Relaxed structures from a DFT study of gaseous Ru(allyl)Br; name: (allyl)bromoruthenium

They can include metastable forms and fragments. An ion may have rearranged or come apart. Learned potentials proposed many of the starting structures.

The neutral form of Ru(allyl)Br (1 Br, 3 C, 5 H and 1 Ru atoms, triplet), relaxed in ωB97X-D3(BJ):
10
pbc="F F F"
Ru -0.506 -1.151 0.151
C 0.959 0.184 0.857
C -0.11 0.904 0.266
C -0.42 0.552 -1.073
H 1.856 -0.024 0.278
H 1.109 0.254 1.93
H -0.807 1.473 0.874
H 0.383 0.378 -1.786
H -1.35 0.91 -1.506
Br -1.114 -3.482 0.008

The cation of Ru(allyl)Br (1 Br, 3 C, 5 H and 1 Ru atoms, charge +1, quartet), relaxed in ωB97X-D3(BJ):
10
pbc="F F F"
Ru -0.492 -1.22 -0.056
C 0.518 0.323 -1.146
C 0.608 0.658 0.219
C -0.606 0.682 0.932
H -0.329 0.684 -1.737
H 1.406 0.048 -1.707
H 1.556 0.579 0.745
H -1.51 1.058 0.447
H -0.609 0.691 2.017
Br -0.542 -3.503 0.286

The anion of Ru(allyl)Br (1 Br, 3 C, 5 H and 1 Ru atoms, charge -1, doublet), relaxed in ωB97X-D3(BJ):
10
pbc="F F F"
Ru -0.392 -1.185 0.118
C 1.181 0.017 -0.531
C 0.388 0.668 0.47
C -1.001 0.807 0.15
H 1.047 0.3 -1.579
H 2.21 -0.242 -0.286
H 0.772 0.864 1.471
H -1.283 1.144 -0.852
H -1.676 1.165 0.926
Br -1.247 -3.538 0.113
